Relaxed structures from a DFT study of C at the coincidence interface of Ir(111) with bcc Ta(110)

They can include metastable forms and reference structures, such as a clean host or a free molecule. Learned potentials proposed many of the starting structures, and made any amorphous part.

A periodic cell (CIr72Ta40), relaxed in r2SCAN with the first 22 atoms held:
113
Lattice="-4.078 7.0634 0 -6.7967 -7.0634 0 -0.947 -0.6161 22.7645" pbc="T T T"
Ta -8.378 -6.227 19.543
Ta -6.576 -2.019 19.515
Ta -7.019 0.836 19.543
Ta -5.216 5.044 19.515
Ta -5.884 -4.932 19.557
Ta -8.95 -3.5 19.553
Ta -9.434 -0.747 19.55
Ta -3.997 -0.747 19.55
Ta -4.524 2.131 19.557
Ta -7.591 3.563 19.553
Ir -7.077 -4.745 21.827
Ir -8.327 -2.372 21.829
Ir -5.56 -2.445 21.777
Ir -2.89 -2.372 21.829
Ir -2.92 2.25 21.818
Ir -8.357 2.25 21.818
Ir -5.717 2.318 21.827
Ir -4.201 4.618 21.777
Ir -7.022 -0.145 21.869
Ir -1.585 -0.145 21.869
Ir -9.772 0.006 21.919
Ir -4.335 0.006 21.919
Ir -7.432 -4.976 1.337
Ir -8.76 -2.622 1.334
Ir -6.053 -2.589 1.313
Ir -3.322 -2.622 1.336
Ir -10.137 -0.266 1.335
Ir -4.7 -0.265 1.336
Ir -6.074 2.088 1.34
Ir -4.696 4.474 1.311
Ir -7.451 -0.228 1.353
Ir -2.016 -0.23 1.35
Ir -8.806 2.141 1.357
Ir -3.371 2.141 1.356
Ir -6.073 -5.755 3.542
Ir -7.414 -3.397 3.548
Ir -4.705 -3.383 3.548
Ir -8.787 -1.049 3.544
Ir -6.071 -1.04 3.547
Ir -3.349 -1.046 3.547
Ir -7.434 1.316 3.55
Ir -4.712 1.312 3.547
Ir -1.996 1.317 3.542
Ir -6.057 3.666 3.548
Ir -3.345 3.68 3.548
Ir -4.712 6.024 3.544
Ir -8.784 -4.185 5.752
Ir -6.058 -4.195 5.758
Ir -7.426 -1.831 5.764
Ir -4.708 -1.828 5.757
Ir -1.987 -1.836 5.758
Ir -8.79 0.506 5.755
Ir -6.08 0.524 5.762
Ir -3.352 0.509 5.755
Ir -0.641 0.524 5.756
Ir -7.424 2.875 5.76
Ir -4.711 2.87 5.765
Ir -3.352 5.232 5.754
Ir -6.04 -2.648 7.945
Ir -3.329 2.052 7.94
Ir -7.432 -4.965 7.968
Ir -8.803 -2.621 7.958
Ir -3.355 -2.617 7.971
Ir -10.176 -0.256 7.96
Ir -7.444 -0.277 7.996
Ir -2.008 -0.284 7.994
Ir -4.731 -0.248 7.96
Ir -8.772 2.046 7.955
Ir -6.077 2.092 8.001
Ir -4.693 4.417 7.957
Ir -4.677 -3.492 10.149
Ir -6.087 -5.758 10.207
Ir -7.426 -3.336 10.182
Ir -8.888 -1.089 10.218
Ir -6.082 -1.135 10.19
Ir -4.681 1.338 10.208
Ir -3.313 3.577 10.181
Ir -6.061 3.73 10.218
Ir -3.436 -1.061 10.263
Ir -1.908 1.256 10.301
Ir -4.733 5.96 10.252
Ir -7.353 1.226 10.356
Ta -5.146 -0.015 12.441
Ta -6.975 -6.901 12.538
Ta -5.005 -2.657 12.532
Ta -2.4 -1.411 12.547
Ta -7.803 -1.192 12.497
Ta -3.07 1.647 12.548
Ta -8.857 1.737 12.502
Ta -6.046 2.734 12.533
Ta -3.618 4.493 12.515
Ta -7.487 -4.136 12.555
C -7.033 0.821 12.621
Ta -8.928 -3.379 14.877
Ta -6.447 -2.003 14.906
Ta -9.469 -0.57 14.888
Ta -3.962 -0.629 14.938
Ta -7.01 0.817 14.856
Ta -1.592 0.825 14.923
Ta -4.536 2.212 14.915
Ta -7.558 3.626 14.883
Ta -5.088 5.031 14.898
Ta -5.976 -4.813 14.959
Ta -7.422 -4.147 17.216
Ta -4.989 -2.742 17.199
Ta -7.974 -1.305 17.186
Ta -2.528 -1.342 17.2
Ta -10.951 0.086 17.232
Ta -5.51 0.072 17.235
Ta -8.515 1.496 17.214
Ta -3.073 1.486 17.213
Ta -6.053 2.879 17.198
Ta -3.632 4.323 17.185

A periodic cell (CIr72Ta40), relaxed in r2SCAN with the first 22 atoms held:
113
Lattice="-4.078 7.0634 0 -6.7967 -7.0634 0 -0.947 -0.6161 22.7645" pbc="T T T"
Ta -8.378 -6.227 19.543
Ta -6.576 -2.019 19.515
Ta -7.019 0.836 19.543
Ta -5.216 5.044 19.515
Ta -5.884 -4.932 19.557
Ta -8.95 -3.5 19.553
Ta -9.434 -0.747 19.55
Ta -3.997 -0.747 19.55
Ta -4.524 2.131 19.557
Ta -7.591 3.563 19.553
Ir -7.077 -4.745 21.827
Ir -8.327 -2.372 21.829
Ir -5.56 -2.445 21.777
Ir -2.89 -2.372 21.829
Ir -2.92 2.25 21.818
Ir -8.357 2.25 21.818
Ir -5.717 2.318 21.827
Ir -4.201 4.618 21.777
Ir -7.022 -0.145 21.869
Ir -1.585 -0.145 21.869
Ir -9.772 0.006 21.919
Ir -4.335 0.006 21.919
Ir -7.44 -4.959 1.34
Ir -8.767 -2.605 1.333
Ir -6.062 -2.574 1.31
Ir -3.33 -2.606 1.331
Ir -10.145 -0.248 1.337
Ir -4.708 -0.25 1.336
Ir -6.082 2.103 1.338
Ir -4.702 4.49 1.308
Ir -7.46 -0.212 1.352
Ir -2.023 -0.212 1.352
Ir -8.815 2.157 1.355
Ir -3.377 2.157 1.354
Ir -6.085 -5.728 3.545
Ir -7.43 -3.369 3.542
Ir -4.716 -3.355 3.546
Ir -8.799 -1.021 3.546
Ir -6.083 -1.013 3.546
Ir -3.361 -1.02 3.543
Ir -7.446 1.343 3.549
Ir -4.726 1.337 3.543
Ir -2.01 1.345 3.55
Ir -6.068 3.694 3.541
Ir -3.358 3.707 3.547
Ir -4.724 6.05 3.544
Ir -3.368 0.544 5.749
Ir -4.72 2.909 5.745
Ir -6.078 -4.155 5.751
Ir -8.798 -4.141 5.76
Ir -10.164 -1.79 5.762
Ir -7.443 -1.798 5.763
Ir -4.725 -1.793 5.756
Ir -2.006 -1.799 5.758
Ir -8.807 0.542 5.756
Ir -6.099 0.554 5.762
Ir -0.655 0.557 5.762
Ir -7.441 2.913 5.753
Ir -8.783 2.095 7.943
Ir -3.361 2.098 7.936
Ir -4.712 4.457 7.948
Ir -7.45 -4.915 7.953
Ir -8.825 -2.561 7.988
Ir -6.067 -2.596 7.954
Ir -3.383 -2.568 7.969
Ir -10.192 -0.211 7.975
Ir -7.458 -0.234 8.008
Ir -4.747 -0.203 7.958
Ir -2.035 -0.234 7.986
Ir -6.08 2.148 7.954
Ir -6.111 -5.669 10.214
Ir -4.71 -3.441 10.152
Ir -7.453 -3.296 10.168
Ir -6.123 -1.06 10.223
Ir -7.386 1.337 10.239
Ir -4.744 1.375 10.247
Ir -3.359 3.614 10.171
Ir -6.09 3.771 10.213
Ir -4.794 6.007 10.191
Ir -8.902 -0.984 10.333
Ir -3.468 -0.99 10.304
Ir -1.938 1.315 10.255
Ta -7.183 -6.864 12.457
Ta -7.383 -4.229 12.546
Ta -4.895 -2.756 12.55
Ta -7.551 -1.552 12.518
Ta -5.362 0.033 12.528
Ta -8.607 1.355 12.49
Ta -3.129 1.565 12.519
Ta -6.045 2.731 12.522
Ta -3.603 4.508 12.507
Ta -2.469 -1.491 12.566
C -9.384 -0.662 12.647
Ta -5.926 -4.919 14.913
Ta -8.905 -3.476 14.88
Ta -9.435 -0.664 14.864
Ta -3.986 -0.676 14.926
Ta -6.975 0.729 14.891
Ta -1.619 0.779 14.937
Ta -4.561 2.172 14.891
Ta -7.532 3.531 14.875
Ta -5.113 4.991 14.913
Ta -6.4 -2.11 14.964
Ta -7.412 -4.201 17.213
Ta -4.979 -2.798 17.206
Ta -7.969 -1.365 17.209
Ta -2.535 -1.356 17.204
Ta -10.952 0.046 17.237
Ta -5.511 0.029 17.234
Ta -8.507 1.44 17.198
Ta -3.083 1.472 17.208
Ta -6.048 2.86 17.196
Ta -3.628 4.302 17.185

A periodic cell (CIr72Ta40), relaxed in r2SCAN with the first 22 atoms held:
113
Lattice="-4.078 7.0634 0 -6.7967 -7.0634 0 -0.947 -0.6161 22.7645" pbc="T T T"
Ta -8.378 -6.227 19.543
Ta -6.576 -2.019 19.515
Ta -7.019 0.836 19.543
Ta -5.216 5.044 19.515
Ta -5.884 -4.932 19.557
Ta -8.95 -3.5 19.553
Ta -9.434 -0.747 19.55
Ta -3.997 -0.747 19.55
Ta -4.524 2.131 19.557
Ta -7.591 3.563 19.553
Ir -7.077 -4.745 21.827
Ir -8.327 -2.372 21.829
Ir -5.56 -2.445 21.777
Ir -2.89 -2.372 21.829
Ir -2.92 2.25 21.818
Ir -8.357 2.25 21.818
Ir -5.717 2.318 21.827
Ir -4.201 4.618 21.777
Ir -7.022 -0.145 21.869
Ir -1.585 -0.145 21.869
Ir -9.772 0.006 21.919
Ir -4.335 0.006 21.919
Ir -7.426 -4.976 1.336
Ir -8.751 -2.622 1.331
Ir -6.047 -2.59 1.305
Ir -3.315 -2.622 1.334
Ir -10.131 -0.266 1.329
Ir -4.693 -0.266 1.332
Ir -7.447 -0.228 1.343
Ir -6.064 2.088 1.334
Ir -4.688 4.474 1.31
Ir -2.008 -0.227 1.352
Ir -8.8 2.142 1.354
Ir -3.361 2.142 1.354
Ir -6.057 -5.751 3.54
Ir -7.405 -3.396 3.548
Ir -4.694 -3.382 3.549
Ir -8.773 -1.044 3.528
Ir -6.061 -1.043 3.531
Ir -3.338 -1.045 3.54
Ir -7.425 1.316 3.535
Ir -4.7 1.309 3.54
Ir -1.984 1.318 3.547
Ir -6.042 3.667 3.545
Ir -3.332 3.681 3.543
Ir -4.698 6.026 3.541
Ir -10.12 -1.825 5.743
Ir -4.699 -1.821 5.744
Ir -1.964 -1.831 5.75
Ir -8.777 0.507 5.75
Ir -6.061 0.521 5.743
Ir -7.408 2.868 5.743
Ir -4.681 2.87 5.749
Ir -7.422 -6.537 5.759
Ir -8.767 -4.184 5.761
Ir -6.051 -4.193 5.755
Ir -7.411 -1.831 5.755
Ir -3.335 0.512 5.755
Ir -6.027 -2.643 7.946
Ir -3.335 -2.619 7.902
Ir -8.754 2.055 7.944
Ir -6.05 2.079 7.938
Ir -4.651 4.425 7.936
Ir -7.412 -4.967 7.986
Ir -8.772 -2.614 7.97
Ir -10.149 -0.252 7.959
Ir -7.419 -0.28 7.986
Ir -4.714 -0.254 7.967
Ir -1.982 -0.275 7.983
Ir -3.307 2.056 7.951
Ir -4.702 -3.5 10.137
Ir -5.974 3.626 10.063
Ir -6.058 -5.758 10.248
Ir -7.39 -3.339 10.201
Ir -8.847 -1.058 10.248
Ir -3.368 -1.022 10.154
Ir -3.278 3.578 10.187
Ir -6.077 -1.099 10.278
Ir -7.321 1.235 10.324
Ir -4.688 1.322 10.296
Ir -4.695 5.969 10.252
Ir -1.907 1.236 10.365
C -3.277 -2.705 11.311
Ta -8.566 1.567 12.549
Ta -3.665 4.466 12.531
Ta -6.846 -6.906 12.55
Ta -7.433 -4.202 12.562
Ta -5.041 -2.605 12.609
Ta -7.896 -1.358 12.565
Ta -2.44 -1.185 12.62
Ta -5.586 0.181 12.551
Ta -3.169 1.623 12.573
Ta -6.106 2.934 12.585
Ta -5.938 -4.841 14.908
Ta -8.949 -3.422 14.869
Ta -6.505 -2.018 14.926
Ta -9.457 -0.604 14.91
Ta -4.043 -0.588 14.903
Ta -7.048 0.821 14.918
Ta -1.598 0.823 14.918
Ta -4.596 2.228 14.918
Ta -7.592 3.647 14.938
Ta -5.126 5.052 14.914
Ta -7.43 -4.176 17.201
Ta -5.011 -2.747 17.202
Ta -7.991 -1.336 17.199
Ta -2.55 -1.325 17.199
Ta -10.963 0.069 17.23
Ta -5.529 0.071 17.234
Ta -8.527 1.487 17.209
Ta -3.091 1.494 17.206
Ta -6.067 2.9 17.216
Ta -3.647 4.314 17.19

A periodic cell (CIr72Ta40), relaxed in r2SCAN with the first 22 atoms held:
113
Lattice="-4.078 7.0634 0 -6.7967 -7.0634 0 -0.947 -0.6161 22.7645" pbc="T T T"
Ta -8.378 -6.227 19.543
Ta -6.576 -2.019 19.515
Ta -7.019 0.836 19.543
Ta -5.216 5.044 19.515
Ta -5.884 -4.932 19.557
Ta -8.95 -3.5 19.553
Ta -9.434 -0.747 19.55
Ta -3.997 -0.747 19.55
Ta -4.524 2.131 19.557
Ta -7.591 3.563 19.553
Ir -7.077 -4.745 21.827
Ir -8.327 -2.372 21.829
Ir -5.56 -2.445 21.777
Ir -2.89 -2.372 21.829
Ir -2.92 2.25 21.818
Ir -8.357 2.25 21.818
Ir -5.717 2.318 21.827
Ir -4.201 4.618 21.777
Ir -7.022 -0.145 21.869
Ir -1.585 -0.145 21.869
Ir -9.772 0.006 21.919
Ir -4.335 0.006 21.919
Ir -7.421 -4.974 1.337
Ir -8.749 -2.621 1.33
Ir -6.042 -2.587 1.309
Ir -3.31 -2.62 1.333
Ir -10.128 -0.265 1.33
Ir -4.69 -0.264 1.333
Ir -7.442 -0.227 1.347
Ir -2.003 -0.227 1.349
Ir -6.062 2.089 1.335
Ir -4.683 4.475 1.302
Ir -8.795 2.142 1.355
Ir -3.358 2.142 1.353
Ir -6.052 -5.75 3.54
Ir -7.396 -3.394 3.546
Ir -4.685 -3.379 3.546
Ir -8.766 -1.047 3.536
Ir -6.053 -1.036 3.543
Ir -3.333 -1.042 3.541
Ir -7.414 1.318 3.542
Ir -4.693 1.313 3.543
Ir -1.98 1.319 3.541
Ir -6.037 3.669 3.544
Ir -3.326 3.68 3.539
Ir -4.692 6.028 3.534
Ir -6.037 -4.189 5.748
Ir -10.122 -1.832 5.729
Ir -1.948 -1.823 5.738
Ir -8.764 0.507 5.748
Ir -7.41 -6.537 5.753
Ir -8.761 -4.185 5.757
Ir -7.399 -1.832 5.76
Ir -4.678 -1.822 5.753
Ir -6.054 0.528 5.756
Ir -3.327 0.512 5.756
Ir -7.394 2.882 5.758
Ir -4.679 2.875 5.757
Ir -6.013 -2.635 7.928
Ir -3.308 -2.598 7.933
Ir -10.142 -0.256 7.943
Ir -8.733 2.058 7.917
Ir -3.305 2.056 7.949
Ir -4.645 4.422 7.949
Ir -7.403 -4.975 7.959
Ir -8.759 -2.613 7.964
Ir -7.41 -0.277 7.991
Ir -1.976 -0.274 7.992
Ir -4.705 -0.242 7.969
Ir -6.037 2.099 7.985
Ir -4.571 -3.446 10.1
Ir -6.033 -5.83 10.203
Ir -7.423 -3.351 10.184
Ir -8.836 -1.073 10.216
Ir -6.059 -1.093 10.243
Ir -3.406 -1.076 10.236
Ir -3.263 3.572 10.183
Ir -6.018 3.729 10.186
Ir -7.309 1.224 10.342
Ir -1.908 1.246 10.339
Ir -4.68 1.328 10.258
Ir -4.691 5.972 10.257
C -5.902 -4.188 11.371
Ta -4.985 -2.577 12.547
Ta -2.423 -1.357 12.544
Ta -5.568 0.145 12.54
Ta -3.677 4.427 12.53
Ta -6.937 -6.91 12.572
Ta -7.914 -1.331 12.557
Ta -3.184 1.538 12.559
Ta -8.593 1.56 12.591
Ta -6.086 2.851 12.551
Ta -7.544 -4.16 12.699
Ta -8.986 -3.422 14.924
Ta -6.494 -2.039 14.902
Ta -9.483 -0.611 14.903
Ta -4.036 -0.627 14.887
Ta -7.049 0.798 14.919
Ta -1.626 0.793 14.921
Ta -4.602 2.199 14.906
Ta -7.593 3.622 14.869
Ta -5.135 5.018 14.899
Ta -5.961 -4.868 14.97
Ta -7.435 -4.176 17.225
Ta -5.009 -2.756 17.19
Ta -7.996 -1.338 17.201
Ta -2.555 -1.345 17.19
Ta -10.97 0.058 17.237
Ta -5.535 0.055 17.226
Ta -8.527 1.483 17.215
Ta -3.1 1.473 17.207
Ta -6.074 2.882 17.2
Ta -3.656 4.305 17.195

A periodic cell (CIr72Ta40), relaxed in r2SCAN with the first 22 atoms held:
113
Lattice="-4.078 7.0634 0 -6.7967 -7.0634 0 -0.947 -0.6161 22.7645" pbc="T T T"
Ta -8.378 -6.227 19.543
Ta -6.576 -2.019 19.515
Ta -7.019 0.836 19.543
Ta -5.216 5.044 19.515
Ta -5.884 -4.932 19.557
Ta -8.95 -3.5 19.553
Ta -9.434 -0.747 19.55
Ta -3.997 -0.747 19.55
Ta -4.524 2.131 19.557
Ta -7.591 3.563 19.553
Ir -7.077 -4.745 21.827
Ir -8.327 -2.372 21.829
Ir -5.56 -2.445 21.777
Ir -2.89 -2.372 21.829
Ir -2.92 2.25 21.818
Ir -8.357 2.25 21.818
Ir -5.717 2.318 21.827
Ir -4.201 4.618 21.777
Ir -7.022 -0.145 21.869
Ir -1.585 -0.145 21.869
Ir -9.772 0.006 21.919
Ir -4.335 0.006 21.919
Ir -7.429 -4.955 1.33
Ir -8.755 -2.597 1.331
Ir -6.05 -2.567 1.307
Ir -3.317 -2.598 1.332
Ir -10.135 -0.241 1.335
Ir -4.698 -0.243 1.336
Ir -2.011 -0.206 1.348
Ir -6.069 2.111 1.339
Ir -3.364 2.164 1.35
Ir -4.691 4.497 1.305
Ir -7.447 -0.204 1.35
Ir -8.802 2.163 1.352
Ir -6.069 -5.715 3.539
Ir -7.411 -3.357 3.536
Ir -4.697 -3.342 3.547
Ir -8.781 -1.008 3.54
Ir -6.061 -1.001 3.542
Ir -3.341 -1.009 3.544
Ir -7.427 1.358 3.545
Ir -4.702 1.35 3.541
Ir -1.99 1.357 3.533
Ir -6.048 3.708 3.54
Ir -3.334 3.722 3.542
Ir -4.704 6.062 3.544
Ir -6.053 -4.141 5.738
Ir -7.414 -1.786 5.75
Ir -8.786 0.565 5.744
Ir -4.687 2.927 5.739
Ir -7.433 -6.49 5.756
Ir -8.773 -4.135 5.755
Ir -10.137 -1.777 5.758
Ir -4.696 -1.776 5.759
Ir -1.976 -1.782 5.761
Ir -6.063 0.58 5.75
Ir -3.341 0.561 5.754
Ir -7.412 2.935 5.753
Ir -7.428 -0.214 7.926
Ir -8.77 2.126 7.934
Ir -6.044 2.171 7.948
Ir -7.411 -4.901 7.952
Ir -6.033 -2.583 7.952
Ir -8.775 -2.547 7.962
Ir -3.332 -2.54 7.972
Ir -10.167 -0.192 7.979
Ir -4.721 -0.188 7.966
Ir -1.991 -0.214 7.989
Ir -3.327 2.118 7.954
Ir -4.672 4.479 7.95
Ir -7.375 1.451 10.141
Ir -3.28 3.658 10.149
Ir -4.652 -3.394 10.156
Ir -7.402 -3.303 10.225
Ir -8.879 -0.997 10.206
Ir -6.049 -1.038 10.163
Ir -6.03 3.795 10.236
Ir -4.757 6.027 10.234
Ir -6.079 -5.649 10.293
Ir -3.418 -0.934 10.316
Ir -1.922 1.339 10.254
Ir -4.705 1.405 10.312
C -7.433 -0.109 11.33
Ta -7.457 -4.396 12.543
Ta -10.998 -0.026 12.54
Ta -3.16 1.391 12.542
Ta -3.79 4.256 12.534
Ta -5.084 -2.791 12.556
Ta -2.509 -1.5 12.582
Ta -5.557 -0.048 12.604
Ta -8.6 1.38 12.566
Ta -6.123 2.7 12.552
Ta -8.021 -1.637 12.669
Ta -5.963 -4.965 14.917
Ta -8.973 -3.549 14.873
Ta -6.501 -2.143 14.933
Ta -9.501 -0.719 14.922
Ta -4.05 -0.721 14.918
Ta -7.061 0.703 14.945
Ta -1.625 0.695 14.893
Ta -4.607 2.104 14.901
Ta -7.608 3.519 14.878
Ta -5.153 4.925 14.909
Ta -7.432 -4.226 17.204
Ta -5.012 -2.808 17.198
Ta -8.003 -1.391 17.206
Ta -2.565 -1.386 17.198
Ta -10.974 0.018 17.23
Ta -5.532 0.017 17.237
Ta -8.534 1.436 17.212
Ta -3.095 1.441 17.198
Ta -6.075 2.841 17.207
Ta -3.66 4.257 17.191

A periodic cell (CIr72Ta40), relaxed in r2SCAN with the first 22 atoms held:
113
Lattice="-4.078 7.0634 0 -6.7967 -7.0634 0 -0.947 -0.6161 22.7645" pbc="T T T"
Ta -8.378 -6.227 19.543
Ta -6.576 -2.019 19.515
Ta -7.019 0.836 19.543
Ta -5.216 5.044 19.515
Ta -5.884 -4.932 19.557
Ta -8.95 -3.5 19.553
Ta -9.434 -0.747 19.55
Ta -3.997 -0.747 19.55
Ta -4.524 2.131 19.557
Ta -7.591 3.563 19.553
Ir -7.077 -4.745 21.827
Ir -8.327 -2.372 21.829
Ir -5.56 -2.445 21.777
Ir -2.89 -2.372 21.829
Ir -2.92 2.25 21.818
Ir -8.357 2.25 21.818
Ir -5.717 2.318 21.827
Ir -4.201 4.618 21.777
Ir -7.022 -0.145 21.869
Ir -1.585 -0.145 21.869
Ir -9.772 0.006 21.919
Ir -4.335 0.006 21.919
Ir -7.446 -4.955 1.336
Ir -8.772 -2.601 1.327
Ir -6.066 -2.57 1.305
Ir -3.333 -2.601 1.333
Ir -10.149 -0.244 1.329
Ir -7.466 -0.207 1.346
Ir -4.71 -0.244 1.334
Ir -2.026 -0.206 1.348
Ir -6.085 2.108 1.34
Ir -4.706 4.494 1.307
Ir -4.741 -4.903 1.354
Ir -3.383 2.159 1.352
Ir -6.094 -5.72 3.543
Ir -7.438 -3.364 3.533
Ir -4.726 -3.346 3.542
Ir -8.812 -1.012 3.527
Ir -6.089 -1.003 3.537
Ir -3.369 -1.012 3.54
Ir -4.733 1.345 3.546
Ir -7.454 1.351 3.547
Ir -6.077 3.703 3.54
Ir -3.366 3.714 3.542
Ir -4.733 6.057 3.537
Ir -2.018 1.349 3.551
Ir -6.095 -4.144 5.742
Ir -10.174 -1.78 5.748
Ir -7.473 -1.784 5.717
Ir -4.741 -1.779 5.749
Ir -7.449 2.923 5.748
Ir -2.013 -1.789 5.758
Ir -8.82 0.552 5.751
Ir -6.109 0.568 5.764
Ir -3.381 0.552 5.756
Ir -0.67 0.563 5.758
Ir -4.729 2.918 5.753
Ir -2.017 2.923 5.754
Ir -6.123 -2.564 7.896
Ir -3.395 -2.539 7.932
Ir -8.82 2.113 7.92
Ir -7.457 -4.907 7.96
Ir -8.84 -2.552 7.962
Ir -10.205 -0.204 7.97
Ir -7.48 -0.225 7.982
Ir -4.765 -0.198 7.976
Ir -2.037 -0.224 8.001
Ir -6.094 2.148 7.951
Ir -3.362 2.106 7.952
Ir -4.735 4.474 7.962
Ir -4.801 -3.341 10.038
Ir -3.37 3.645 10.142
Ir -7.465 -3.281 10.19
Ir -7.415 1.288 10.207
Ir -1.963 1.342 10.242
Ir -6.073 3.789 10.22
Ir -4.783 6.021 10.239
Ir -6.128 -5.686 10.268
Ir -6.151 -1.058 10.266
Ir -8.9 -0.961 10.35
Ir -3.465 -0.945 10.338
Ir -4.745 1.388 10.28
C -7.605 2.988 11.367
Ta -7.368 -4.317 12.526
Ta -10.94 0.009 12.544
Ta -5.415 -0.02 12.549
Ta -3.077 1.46 12.541
Ta -3.595 4.343 12.54
Ta -4.933 -2.772 12.576
Ta -7.823 -1.475 12.582
Ta -2.407 -1.457 12.581
Ta -8.542 1.355 12.578
Ta -5.966 2.728 12.674
Ta -5.9 -4.929 14.901
Ta -8.882 -3.514 14.859
Ta -6.436 -2.106 14.917
Ta -9.425 -0.688 14.908
Ta -3.976 -0.7 14.924
Ta -6.986 0.718 14.903
Ta -1.562 0.729 14.901
Ta -4.505 2.12 14.942
Ta -5.072 4.952 14.912
Ta -7.521 3.542 14.954
Ta -7.401 -4.209 17.198
Ta -4.985 -2.793 17.208
Ta -7.962 -1.371 17.193
Ta -2.524 -1.372 17.201
Ta -10.94 0.034 17.227
Ta -5.5 0.03 17.237
Ta -8.507 1.447 17.207
Ta -3.057 1.451 17.211
Ta -6.035 2.851 17.222
Ta -3.614 4.278 17.19

A periodic cell (CIr71Ta40), relaxed in r2SCAN with the first 22 atoms held:
112
Lattice="-4.078 7.0634 0 -6.7967 -7.0634 0 -0.947 -0.6161 22.7645" pbc="T T T"
Ta -8.378 -6.227 19.543
Ta -6.576 -2.019 19.515
Ta -7.019 0.836 19.543
Ta -5.216 5.044 19.515
Ta -5.884 -4.932 19.557
Ta -8.95 -3.5 19.553
Ta -9.434 -0.747 19.55
Ta -3.997 -0.747 19.55
Ta -4.524 2.131 19.557
Ta -7.591 3.563 19.553
Ir -7.077 -4.745 21.827
Ir -8.327 -2.372 21.829
Ir -5.56 -2.445 21.777
Ir -2.89 -2.372 21.829
Ir -2.92 2.25 21.818
Ir -8.357 2.25 21.818
Ir -5.717 2.318 21.827
Ir -4.201 4.618 21.777
Ir -7.022 -0.145 21.869
Ir -1.585 -0.145 21.869
Ir -9.772 0.006 21.919
Ir -4.335 0.006 21.919
Ir -7.438 -4.954 1.344
Ir -8.763 -2.601 1.338
Ir -6.058 -2.571 1.314
Ir -3.327 -2.599 1.342
Ir -10.142 -0.245 1.34
Ir -4.706 -0.244 1.345
Ir -6.077 2.109 1.346
Ir -4.7 4.495 1.315
Ir -7.454 -0.208 1.359
Ir -2.02 -0.208 1.36
Ir -8.81 2.161 1.361
Ir -3.375 2.159 1.362
Ir -7.425 -3.362 3.549
Ir -6.065 3.702 3.548
Ir -6.08 -5.72 3.555
Ir -4.713 -3.352 3.55
Ir -8.797 -1.014 3.55
Ir -6.088 -1.007 3.566
Ir -3.352 -1.008 3.575
Ir -4.72 1.344 3.551
Ir -7.441 1.353 3.559
Ir -2.005 1.355 3.557
Ir -3.352 3.716 3.561
Ir -4.718 6.059 3.551
Ir -7.449 -6.494 5.774
Ir -8.796 -4.137 5.78
Ir -6.074 -4.147 5.768
Ir -10.156 -1.78 5.771
Ir -7.44 -1.792 5.779
Ir -4.721 -1.795 5.753
Ir -1.996 -1.79 5.773
Ir -8.797 0.551 5.768
Ir -6.081 0.567 5.773
Ir -3.368 0.563 5.776
Ir -7.432 2.927 5.771
Ir -4.708 2.923 5.762
Ir -7.451 -4.887 7.988
Ir -8.829 -2.56 8.014
Ir -6.051 -2.588 7.97
Ir -3.355 -2.553 7.998
Ir -10.18 -0.209 7.985
Ir -7.453 -0.228 8.013
Ir -4.745 -0.204 7.976
Ir -2.023 -0.214 7.997
Ir -8.775 2.107 7.965
Ir -3.343 2.148 7.996
Ir -6.061 2.159 7.958
Ir -4.691 4.478 7.971
Ir -4.676 -3.422 10.17
Ir -7.465 -3.283 10.195
Ir -4.733 1.34 10.206
Ir -1.916 1.327 10.242
Ir -6.042 3.828 10.213
Ir -4.757 6.07 10.188
Ir -6.098 -5.653 10.282
Ir -6.141 -1.064 10.254
Ir -8.904 -0.99 10.28
Ir -3.446 -0.969 10.315
Ir -7.4 1.323 10.274
C -4.355 2.933 11.194
Ta -3.515 4.395 12.284
Ta -7.422 -4.284 12.52
Ta -7.811 -1.405 12.541
Ta -10.947 0.049 12.513
Ta -8.592 1.471 12.542
Ta -3.111 1.459 12.509
Ta -4.98 -2.729 12.556
Ta -2.405 -1.47 12.556
Ta -5.461 -0.001 12.561
Ta -6.077 2.713 12.557
Ta -8.942 -3.501 14.812
Ta -5.933 -4.927 14.896
Ta -6.467 -2.111 14.9
Ta -9.444 -0.686 14.868
Ta -3.995 -0.695 14.908
Ta -7.025 0.73 14.898
Ta -1.582 0.728 14.875
Ta -4.559 2.12 14.905
Ta -7.562 3.551 14.886
Ta -5.065 4.95 14.853
Ta -7.422 -4.211 17.188
Ta -4.997 -2.792 17.191
Ta -7.985 -1.375 17.18
Ta -2.533 -1.378 17.183
Ta -10.954 0.025 17.207
Ta -5.514 0.025 17.23
Ta -8.519 1.451 17.2
Ta -3.072 1.451 17.19
Ta -6.053 2.853 17.198
Ta -3.636 4.272 17.165
